Relaxed surfaces of CaGe3 (R-3m)

Miller indices refer to the conventional cell with roughly a = 4.0 Å, c = 39.5 Å. A slab's termination, or an adsorbate's site, needn't be the most stable one. Unless it was free, the lattice is the bulk crystal's, which may come from another functional.

A (10-14) slab (8 Ca and 24 Ge atoms), relaxed in r2SCAN+rVV10:
32
Lattice="3.983 0 0 0 14.0698 0 0 0 27.3036" pbc="T T F"
Ge 0 7.884 7.61
Ge 1.992 6.406 7.787
Ca 1.992 10.317 7.979
Ge 0 12.615 8.171
Ge 1.992 13.848 8.98
Ca 0 2.039 9.483
Ge 1.992 4.625 9.71
Ge 0 8.015 10.121
Ge 1.992 9.349 10.816
Ge 0 5.641 10.861
Ca 0 11.729 11.11
Ge 1.992 13.948 11.608
Ge 0 1.206 12.381
Ca 1.992 3.467 12.784
Ge 1.992 9.339 13.27
Ge 0 5.679 13.353
Ge 1.992 6.986 14.034
Ge 0 10.646 13.951
Ca 1.992 12.858 14.52
Ge 0 1.049 14.922
Ge 1.992 2.377 15.696
Ca 0 4.595 16.194
Ge 0 10.683 16.443
Ge 1.992 6.976 16.488
Ge 0 8.31 17.183
Ge 1.992 11.7 17.593
Ca 0 0.216 17.821
Ge 1.992 2.477 18.324
Ge 0 3.71 19.133
Ca 1.992 6.008 19.325
Ge 1.992 9.919 19.517
Ge 0 8.441 19.694

A (0001) slab (2 Ca and 6 Ge atoms), relaxed in r2SCAN+rVV10:
8
Lattice="3.983 0 0 -1.9915 3.4494 0 0 0 25.8559" pbc="T T F"
Ge 0 0 7.557
Ge 0 2.3 8.434
Ca 1.992 1.15 10.426
Ge 0 0 12.41
Ge 0 2.3 13.446
Ca 1.992 1.15 15.43
Ge 0 0 17.422
Ge 0 2.3 18.299

A (10-17) slab (8 Ca and 24 Ge atoms), relaxed in r2SCAN+rVV10 with the first 16 atoms held:
32
Lattice="3.983 0 0 -1.9915 15.543 0 0 0 25.1471" pbc="T T F"
Ge 0 4.359 10.461
Ca 0 8.073 10.901
Ge 1.992 10.338 10.873
Ge 1.992 5.756 10.959
Ge 1.992 0.856 11.237
Ge 0 11.817 11.323
Ca 1.992 14.082 11.296
Ge 0 2.253 11.735
Ge 1.992 6.145 13.412
Ge 0 12.125 13.824
Ge 0 7.542 13.91
Ca 1.992 9.859 13.851
Ca 1.992 0.325 14.247
Ge 0 2.642 14.188
Ge 1.992 13.603 14.274
Ge 1.992 4.04 14.686
Ge 0 8.11 7.816
Ca 1.992 5.811 8.06
Ge 1.992 13.827 8.076
Ge 0 15.156 8.131
Ge 0 3.306 8.16
Ca 0 11.662 8.307
Ge 1.992 9.436 8.376
Ge 1.992 1.943 8.819
Ge 0 6.455 16.328
Ca 0 12.279 16.841
Ge 1.992 14.505 16.771
Ge 1.992 5.093 16.987
Ge 0 8.785 17.016
Ca 0 2.588 17.087
Ge 1.992 10.114 17.071
Ge 1.992 0.288 17.331

A (01-12) slab (8 Ca and 24 Ge atoms), relaxed in r2SCAN+rVV10:
32
Lattice="3.983 0 0 0 13.4942 0 0 0 28.1964" pbc="T T F"
Ca 1.992 2.058 8.022
Ge 0 6.612 8.089
Ge 0 13.052 8.217
Ge 1.992 7.933 8.766
Ge 0 4.148 8.977
Ge 1.992 13.087 9.707
Ca 0 10.13 9.844
Ge 1.992 4.327 10.501
Ge 1.992 6.757 10.962
Ca 0 1.346 11.215
Ge 1.992 11.635 11.705
Ge 0 7.569 12.18
Ge 1.992 3.039 12.64
Ge 0 12.421 13.045
Ca 1.992 9.334 13.6
Ge 0 3.756 13.926
Ge 0 6.211 14.27
Ca 1.992 0.633 14.596
Ge 0 11.041 15.152
Ge 1.992 6.929 15.556
Ge 0 2.398 16.016
Ge 1.992 11.827 16.491
Ca 0 8.621 16.981
Ge 1.992 3.211 17.235
Ge 1.992 5.641 17.696
Ca 0 13.332 18.352
Ge 1.992 10.374 18.49
Ge 0 5.819 19.22
Ge 1.992 2.034 19.431
Ge 0 10.41 19.979
Ge 0 3.356 20.107
Ca 1.992 7.909 20.175

A (1 0 -1 22) slab (14 Ca and 42 Ge atoms), relaxed in r2SCAN+rVV10:
56
Lattice="3.983 0 0 0 28.5775 0 0 0 30.4964" pbc="T T F"
Ge 1.992 6.594 7.913
Ge 0 7.922 8.286
Ge 1.992 11.442 9.057
Ca 0 4.885 9.479
Ge 0 10.051 9.47
Ge 0 14.593 10.572
Ge 0 1.633 10.688
Ge 1.992 3.046 10.741
Ca 1.992 8.146 10.853
Ge 1.992 13.155 10.873
Ge 1.992 17.726 12.14
Ca 1.992 28.45 12.081
Ge 0 6.35 12.161
Ca 0 11.31 12.218
Ge 0 16.292 12.368
Ge 1.992 4.887 12.518
Ge 1.992 25.211 13.205
Ge 0 26.599 13.34
Ca 0 2.943 13.644
Ge 1.992 9.458 13.568
Ca 1.992 14.378 13.657
Ge 0 20.84 13.718
Ge 1.992 19.425 13.942
Ge 0 7.999 14.047
Ge 1.992 1.104 14.912
Ge 0 12.514 15.007
Ca 0 17.472 15.194
Ge 0 28.266 15.235
Ca 1.992 6.097 15.302
Ge 1.992 23.881 15.262
Ge 1.992 11.055 15.49
Ge 0 22.465 15.585
Ge 1.992 15.57 16.449
Ge 0 4.144 16.555
Ge 1.992 2.729 16.778
Ca 0 9.191 16.84
Ge 0 14.111 16.928
Ca 1.992 20.626 16.853
Ge 1.992 25.547 17.156
Ge 0 26.936 17.291
Ge 0 18.682 17.979
Ge 1.992 7.277 18.128
Ca 1.992 12.259 18.278
Ge 1.992 17.219 18.336
Ge 0 5.843 18.356
Ca 0 23.697 18.415
Ge 0 10.414 19.624
Ca 0 15.423 19.644
Ge 0 20.523 19.756
Ge 1.992 21.936 19.809
Ge 1.992 8.976 19.925
Ge 1.992 13.518 21.026
Ca 1.992 18.684 21.018
Ge 0 12.127 21.44
Ge 1.992 15.647 22.211
Ge 0 16.975 22.583

A (2 0 -2 11) slab (14 Ca and 42 Ge atoms), relaxed in r2SCAN+rVV10 with the first 22 atoms held:
56
Lattice="3.983 0 0 -1.9915 29.4481 0 0 0 25.7081" pbc="T T F"
Ca 0 11.755 10.799
Ge 0 5.88 11.046
Ge 1.992 14.011 10.999
Ge 1.992 23.568 11.547
Ge 0 15.437 11.594
Ca 1.992 17.693 11.794
Ge 0 20.005 11.968
Ge 0 24.908 12.183
Ca 1.992 27.22 12.356
Ge 1.992 0.028 12.557
Ge 1.992 21.345 12.604
Ge 1.992 9.584 13.104
Ge 0 1.454 13.152
Ca 1.992 3.71 13.352
Ge 0 6.022 13.526
Ge 0 10.925 13.74
Ca 1.992 13.236 13.914
Ge 0 15.493 14.114
Ge 1.992 7.362 14.161
Ge 1.992 16.918 14.709
Ge 0 25.049 14.662
Ca 0 19.175 14.909
Ge 0 7.512 7.544
Ca 1.992 9.904 7.746
Ge 0 12.204 7.707
Ge 1.992 6.102 8.012
Ge 1.992 13.415 8.464
Ca 0 15.643 8.584
Ge 1.992 17.808 8.612
Ge 0 19.12 8.837
Ge 1.992 22.825 9.147
Ca 0 25.478 9.294
Ge 1.992 27.719 9.321
Ge 0 21.401 9.663
Ge 0 29.078 9.882
Ge 0 8.101 10.02
Ge 1.992 4.631 10.142
Ca 0 1.92 10.174
Ge 1.992 9.45 10.639
Ge 1.992 21.479 15.069
Ca 0 29.009 15.534
Ge 1.992 26.298 15.566
Ge 0 22.829 15.688
Ge 0 1.851 15.826
Ge 0 9.528 16.045
Ge 1.992 3.211 16.387
Ca 0 5.451 16.414
Ge 1.992 8.105 16.561
Ge 0 11.809 16.871
Ge 1.992 13.122 17.096
Ca 0 15.287 17.124
Ge 1.992 17.514 17.244
Ge 1.992 24.828 17.696
Ge 0 18.725 18.001
Ca 1.992 21.025 17.962
Ge 0 23.418 18.165

A (1 1 -2 24) slab (18 Ca and 54 Ge atoms), relaxed in r2SCAN+rVV10:
72
Lattice="6.8988 0 0 2.2996 20.7518 0 0 0 26.4657" pbc="T T F"
Ca 4.478 4.041 7.67
Ge 6.48 14.771 7.994
Ge 3.451 6.754 8.059
Ge 5.873 6.737 8.345
Ge 4.744 19.357 8.44
Ge 2.394 19.556 8.482
Ge 7.027 4.497 8.791
Ca 4.634 9.575 8.802
Ca 1.181 1.521 8.928
Ge 3.364 12.378 8.92
Ge 1.756 14.258 9.006
Ge 5.851 17.124 9.142
Ge 2.34 5.174 9.688
Ca 1.226 8.119 9.835
Ge 5.666 13.115 9.763
Ge 8.036 18.027 9.947
Ca 4.642 0.043 9.973
Ge 3.494 2.942 10.154
Ge 6.888 10.95 10.17
Ge 2.391 16.023 10.563
Ge 5.793 3.632 10.934
Ge 2.28 11.449 10.968
Ca 4.617 6.487 11.193
Ge 4.672 16.578 11.285
Ge 3.45 9.324 11.536
Ca 3.447 19.323 11.481
Ge 6.849 1.42 11.592
Ge 5.709 14.412 11.877
Ge 2.297 2.099 12.218
Ge 5.762 9.961 12.179
Ca 1.124 4.968 12.471
Ge 8.036 15.004 12.502
Ge 6.926 7.805 12.626
Ca 6.901 17.828 12.723
Ge 5.766 20.659 12.792
Ge 2.294 12.872 12.995
Ge 2.305 8.322 13.471
Ge 5.732 0.535 13.673
Ca 4.597 3.367 13.743
Ge 4.572 13.389 13.84
Ge 3.462 6.19 13.964
Ca 3.475 16.226 13.995
Ge 2.302 19.095 14.247
Ge 5.736 11.233 14.287
Ge 5.789 6.782 14.589
Ge 8.048 11.87 14.93
Ge 4.649 19.774 14.873
Ca 1.152 1.871 14.985
Ge 6.826 4.616 15.181
Ca 6.881 14.707 15.273
Ge 2.319 9.745 15.497
Ge 5.705 17.563 15.532
Ge 2.208 5.171 15.902
Ge 4.61 10.244 16.295
Ge 8.004 18.252 16.312
Ca 4.557 0.399 16.493
Ge 3.462 3.167 16.519
Ca 3.373 13.075 16.63
Ge 5.832 8.079 16.703
Ge 2.259 16.02 16.778
Ge 5.647 4.071 17.323
Ge 2.843 6.936 17.46
Ge 1.235 8.816 17.546
Ca 3.418 19.673 17.538
Ca 6.864 11.619 17.663
Ge 4.471 16.698 17.674
Ge 2.205 1.639 17.983
Ge 6.754 1.837 18.026
Ge 5.625 14.457 18.121
Ge 8.047 14.44 18.406
Ge 5.018 6.423 18.472
Ca 7.02 17.153 18.796

A (1 0 -1 10) slab (8 Ca and 24 Ge atoms), relaxed in r2SCAN+rVV10:
32
Lattice="3.983 0 0 0 17.5787 0 0 0 24.3603" pbc="T T F"
Ge 0 5.557 7.346
Ge 1.992 17.324 7.917
Ca 1.992 3.312 8.004
Ge 1.992 6.663 8.178
Ge 0 1.068 8.452
Ge 0 11.531 8.578
Ca 0 15.096 8.588
Ge 1.992 12.905 9.004
Ge 1.992 8.159 10.15
Ge 0 9.649 10.22
Ca 0 5.838 10.588
Ge 0 2.096 10.787
Ge 1.992 3.593 11.014
Ca 1.992 17.406 11.119
Ge 1.992 13.78 11.407
Ge 0 15.202 11.73
Ge 0 10.459 12.631
Ge 1.992 11.881 12.953
Ca 1.992 8.256 13.241
Ge 1.992 4.489 13.346
Ge 0 5.987 13.574
Ca 0 2.245 13.772
Ge 0 16.013 14.141
Ge 1.992 17.503 14.21
Ge 1.992 12.757 15.357
Ca 0 10.566 15.772
Ge 0 14.13 15.782
Ge 0 7.014 15.909
Ge 1.992 1.42 16.182
Ca 1.992 4.771 16.356
Ge 1.992 8.337 16.443
Ge 0 2.526 17.014

A (1 0 -1 19) slab (12 Ca and 36 Ge atoms), relaxed in r2SCAN+rVV10:
48
Lattice="3.983 0 0 -1.9915 25.5747 0 0 0 29.0587" pbc="T T F"
Ge 1.992 7.574 7.736
Ge 0 8.885 8.174
Ge 1.992 12.369 9.126
Ca 0 5.775 9.198
Ge 0 10.945 9.478
Ge 0 2.475 10.239
Ge 1.992 3.878 10.411
Ca 1.992 8.961 10.739
Ge 0 15.407 10.914
Ge 1.992 13.955 11.066
Ca 1.992 0.641 11.555
Ge 0 7.086 11.953
Ge 1.992 5.617 12.271
Ca 0 12.027 12.285
Ge 0 22.914 12.442
Ge 1.992 18.458 12.633
Ge 1.992 24.286 12.705
Ge 0 17.027 12.787
Ca 0 3.619 13.288
Ge 1.992 10.107 13.522
Ge 0 8.624 13.924
Ca 1.992 15.014 13.938
Ge 0 21.405 14.379
Ge 1.992 1.713 14.458
Ge 1.992 19.971 14.601
Ge 0 0.279 14.68
Ca 1.992 6.67 15.121
Ge 0 13.06 15.135
Ge 1.992 11.577 15.536
Ca 0 18.065 15.771
Ge 0 4.657 16.271
Ge 1.992 3.226 16.425
Ge 0 22.973 16.353
Ge 1.992 24.345 16.616
Ca 0 9.657 16.774
Ge 1.992 16.067 16.788
Ge 0 14.598 17.106
Ca 1.992 21.043 17.504
Ge 1.992 7.729 17.993
Ge 0 6.277 18.145
Ca 1.992 12.723 18.32
Ge 1.992 17.806 18.648
Ge 0 19.209 18.82
Ge 0 10.74 19.58
Ge 1.992 9.315 19.933
Ca 0 15.909 19.861
Ge 0 12.799 20.885
Ge 1.992 14.11 21.323

A (1 0 -1 19) slab (18 Ca and 54 Ge atoms), relaxed in r2SCAN+rVV10:
72
Lattice="3.983 0 0 -1.9915 25.5747 0 0 0 34.4389" pbc="T T F"
Ge 1.992 7.784 7.708
Ge 0 9.073 8.208
Ca 0 5.897 9.08
Ge 1.992 12.503 9.291
Ge 0 11.072 9.613
Ge 0 2.498 10.045
Ge 1.992 3.921 10.144
Ca 1.992 9.033 10.778
Ge 0 15.513 11.124
Ge 1.992 14.063 11.249
Ca 1.992 0.555 11.285
Ge 0 7.085 11.891
Ge 1.992 5.586 12.099
Ge 0 22.68 12.325
Ge 1.992 24.153 12.325
Ca 0 12.099 12.453
Ge 1.992 18.597 12.838
Ge 0 17.136 12.983
Ca 0 3.525 13.052
Ge 1.992 10.114 13.588
Ge 0 8.595 13.897
Ca 1.992 15.086 14.14
Ge 1.992 1.555 14.206
Ge 0 0.089 14.337
Ge 0 21.556 14.572
Ge 1.992 20.081 14.83
Ca 1.992 6.576 14.943
Ge 0 13.086 15.325
Ge 1.992 11.574 15.638
Ca 0 18.053 15.902
Ge 0 4.551 15.969
Ge 1.992 3.093 16.164
Ge 1.992 24.449 16.48
Ge 0 22.982 16.635
Ca 0 9.559 16.727
Ge 1.992 16.016 17.044
Ge 0 14.508 17.395
Ca 1.992 20.965 17.712
Ge 1.992 7.542 17.804
Ge 0 6.074 17.959
Ge 1.992 1.856 18.275
Ge 0 0.398 18.47
Ca 1.992 12.471 18.537
Ge 0 18.95 18.8
Ge 1.992 17.438 19.114
Ca 0 23.948 19.496
Ge 0 10.442 19.609
Ge 1.992 8.968 19.867
Ge 0 4.86 20.102
Ge 1.992 3.394 20.233
Ca 0 15.438 20.299
Ge 1.992 21.928 20.542
Ge 0 20.41 20.851
Ca 0 1.424 21.387
Ge 1.992 13.388 21.456
Ge 0 11.927 21.601
Ca 1.992 18.424 21.986
Ge 0 6.37 22.114
Ge 1.992 7.844 22.114
Ge 0 24.938 22.34
Ge 1.992 23.439 22.548
Ca 1.992 4.393 23.154
Ge 0 16.461 23.19
Ge 1.992 15.011 23.315
Ca 0 21.491 23.66
Ge 1.992 1.028 24.295
Ge 0 2.451 24.394
Ge 1.992 19.451 24.826
Ge 0 18.02 25.148
Ca 1.992 24.626 25.359
Ge 1.992 21.451 26.231
Ge 0 22.739 26.731

A (1 0 -1 16) slab (12 Ca and 36 Ge atoms), relaxed in r2SCAN+rVV10:
48
Lattice="3.983 0 0 0 22.6991 0 0 0 29.1905" pbc="T T F"
Ge 1.992 8.923 7.546
Ge 0 10.192 8.101
Ca 0 6.975 8.817
Ge 1.992 13.582 9.371
Ge 0 3.576 9.479
Ge 0 12.121 9.597
Ge 1.992 4.945 9.848
Ca 1.992 1.559 10.639
Ca 1.992 10.007 10.66
Ge 1.992 15.023 11.438
Ge 1.992 20.794 11.352
Ge 0 16.482 11.477
Ge 0 22.223 11.486
Ge 0 8.001 11.684
Ge 1.992 6.499 11.847
Ca 0 12.941 12.477
Ca 0 4.371 12.641
Ge 1.992 19.359 13.38
Ge 1.992 10.887 13.52
Ge 0 17.876 13.542
Ge 0 0.914 13.623
Ge 1.992 2.357 13.66
Ge 0 9.362 13.783
Ca 1.992 15.774 14.422
Ca 1.992 7.259 14.769
Ge 0 13.671 15.407
Ge 1.992 20.676 15.53
Ge 0 5.157 15.649
Ge 0 22.119 15.567
Ge 1.992 12.146 15.671
Ge 1.992 3.675 15.81
Ca 0 18.663 16.549
Ca 0 10.093 16.713
Ge 1.992 16.534 17.343
Ge 0 15.032 17.507
Ge 0 0.81 17.704
Ge 0 6.551 17.714
Ge 1.992 2.239 17.838
Ge 1.992 8.01 17.753
Ca 1.992 13.027 18.53
Ca 1.992 21.474 18.552
Ge 1.992 18.089 19.343
Ge 0 10.912 19.593
Ge 0 19.458 19.711
Ge 1.992 9.451 19.82
Ca 0 16.058 20.373
Ge 0 12.842 21.089
Ge 1.992 14.11 21.644

A (1 0 -1 13) slab (10 Ca and 30 Ge atoms), relaxed in r2SCAN+rVV10:
40
Lattice="3.983 0 0 -1.9915 20.0058 0 0 0 27.0649" pbc="T T F"
Ge 1.992 0.158 7.361
Ge 0 1.36 8.056
Ca 1.992 18.062 8.415
Ge 1.992 14.574 8.786
Ge 0 15.928 9.215
Ge 0 3.141 9.744
Ge 1.992 4.611 9.749
Ca 0 12.461 9.73
Ge 0 8.935 10.145
Ge 1.992 10.348 10.381
Ca 1.992 0.883 10.559
Ge 0 17.269 11.367
Ge 1.992 18.783 11.363
Ge 1.992 5.774 11.985
Ge 0 7.268 11.983
Ca 1.992 15.075 11.992
Ge 1.992 11.527 12.648
Ca 0 3.631 12.72
Ge 0 12.962 12.822
Ge 1.992 1.451 13.474
Ge 1.992 19.907 13.59
Ge 0 8.397 14.243
Ca 0 17.728 14.345
Ge 1.992 9.832 14.417
Ca 1.992 6.284 15.073
Ge 0 14.09 15.082
Ge 1.992 15.585 15.08
Ge 1.992 2.576 15.702
Ge 0 4.09 15.697
Ca 0 0.47 16.506
Ge 1.992 11.011 16.684
Ge 0 12.424 16.92
Ca 0 8.897 17.335
Ge 1.992 16.748 17.316
Ge 0 18.218 17.321
Ge 0 5.431 17.85
Ge 1.992 6.784 18.279
Ca 1.992 3.297 18.65
Ge 0 19.999 19.009
Ge 0 1.195 19.704

A (11-29) slab (12 Ca and 36 Ge atoms), relaxed in r2SCAN+rVV10:
48
Lattice="6.8988 0 0 -1.1498 14.5774 0 0 0 25.7131" pbc="T T F"
Ca -0.015 2.657 7.749
Ge 2.187 4.618 8.252
Ge 3.584 8.777 8.289
Ge 4.715 4.728 8.389
Ge 1.804 7.205 8.354
Ge 0.046 14.434 8.449
Ge 4.56 14.404 8.381
Ca 5.548 11.171 8.997
Ca 3.46 1.687 9.328
Ge 4.738 6.958 9.527
Ge 1.102 12.666 9.849
Ge 0.042 8.061 9.874
Ge 5.708 3.435 10.308
Ge 3.411 13.458 10.367
Ge 1.153 4.214 10.537
Ca 2.235 9.988 10.798
Ca -0.055 0.708 11.301
Ge 1.167 6.487 11.535
Ge 3.551 7.187 11.722
Ge 4.612 11.714 11.752
Ge 2.261 2.506 11.963
Ge 0.019 12.638 12.188
Ge 4.57 3.255 12.435
Ca 5.787 9.008 12.638
Ca 2.261 14.433 13.075
Ge 4.628 5.609 13.278
Ge 1.131 10.804 13.525
Ge 0.039 6.358 13.75
Ge 5.648 1.677 13.991
Ge 3.437 11.727 13.961
Ge 1.133 2.377 14.178
Ca 2.355 8.156 14.413
Ca 5.814 13.453 14.915
Ge 1.146 4.65 15.176
Ge 4.638 9.983 15.346
Ge 3.49 5.429 15.405
Ge 2.258 0.803 15.839
Ge 0.048 10.775 15.864
Ge 4.461 1.906 16.187
Ca 5.739 7.177 16.386
Ca 2.5 12.27 16.716
Ge 4.483 4.136 17.325
Ge 1.103 9.008 17.264
Ge 3.489 9.037 17.332
Ge 5.615 0.087 17.424
Ge 0.496 1.659 17.359
Ge 0.113 4.246 17.462
Ca 2.314 6.207 17.964
